Relaxed surfaces of V4Ti4N7 (I4/mmm)

Miller indices refer to the conventional cell with roughly a = 5.9 Å, c = 8.4 Å. A slab's termination, or an adsorbate's site, needn't be the most stable one. Unless it was free, the lattice is the bulk crystal's, which may come from another functional.

A (110) slab (21 N, 12 Ti and 12 V atoms), relaxed in r2SCAN with the first 15 atoms held:
45
Lattice="5.9087 0 0 -0.0048 5.9087 0 0 0 25.1515" pbc="T T F"
N 2.954 0 11.533
V 1.473 1.474 11.526
Ti 4.393 1.515 11.533
N -0.002 2.954 11.533
N 2.952 2.954 11.533
Ti 1.511 4.394 11.533
V 4.431 4.435 11.541
V 0.016 0.016 13.617
Ti 2.97 0.028 13.621
N 1.497 1.499 13.621
N 4.452 1.499 13.621
Ti 0.025 2.97 13.621
V 2.979 2.981 13.626
N 1.495 4.453 13.621
N 4.449 4.453 13.621
N 5.873 2.9 7.264
N 2.895 5.875 7.264
Ti 4.447 1.359 7.442
Ti 1.356 4.448 7.442
N 5.84 5.845 7.364
V 1.363 1.364 7.493
V 4.38 4.383 7.462
N 4.405 1.444 9.425
V 2.919 2.922 9.445
Ti 5.869 2.931 9.438
N 1.44 4.406 9.425
Ti 2.926 5.871 9.438
N 1.446 1.447 9.453
N 4.406 4.409 9.453
V 5.877 5.882 9.491
N 0.037 0.037 15.707
N 2.997 0.043 15.722
V 1.537 1.538 15.708
Ti 4.498 1.5 15.711
N 0.041 2.997 15.722
Ti 1.496 4.499 15.711
V 4.45 4.454 15.699
V 0.098 0.098 17.699
Ti 3.016 0.063 17.693
Ti 0.061 3.016 17.693
V 3.041 3.043 17.691
N 1.566 1.568 17.841
N 4.498 1.552 17.844
N 1.548 4.5 17.844
N 4.491 4.495 17.853

A (001) slab (21 N, 12 Ti and 12 V atoms), relaxed in r2SCAN with the first 15 atoms held:
45
Lattice="5.8632 0 0 0 5.949 0 0 0 25.2026" pbc="T T F"
Ti 2.932 2.975 11.53
Ti 0 0 11.636
Ti 2.932 0 11.592
N 1.466 1.487 11.583
N 4.397 1.487 11.583
Ti 0 2.975 11.574
N 1.466 4.462 11.583
N 4.397 4.462 11.583
N 0 0 13.673
N 2.932 0 13.673
V 1.464 1.496 13.673
V 4.4 1.496 13.673
N 0 2.975 13.673
V 1.464 4.453 13.673
V 4.4 4.453 13.673
N 4.391 1.493 7.35
N 4.391 4.456 7.35
N 1.47 1.493 7.35
N 1.47 4.456 7.35
Ti 5.861 0 7.537
Ti 0 2.975 7.542
Ti 2.931 2.975 7.536
Ti 2.93 0 7.556
N 2.931 0 9.508
V 1.412 1.435 9.498
V 4.452 1.434 9.498
N 0 2.975 9.488
N 2.931 2.975 9.48
V 1.412 4.514 9.498
V 4.452 4.515 9.498
Ti 0 0 15.708
Ti 2.932 0 15.794
N 1.467 1.492 15.752
N 4.397 1.492 15.752
Ti 0 2.975 15.784
Ti 2.932 2.975 15.784
N 1.467 4.457 15.752
N 4.397 4.457 15.752
V 1.523 1.542 17.75
V 4.34 1.542 17.75
V 1.523 4.407 17.75
V 4.34 4.407 17.75
N 0 2.975 17.941
N 2.932 2.975 17.856
N 2.932 0 17.953
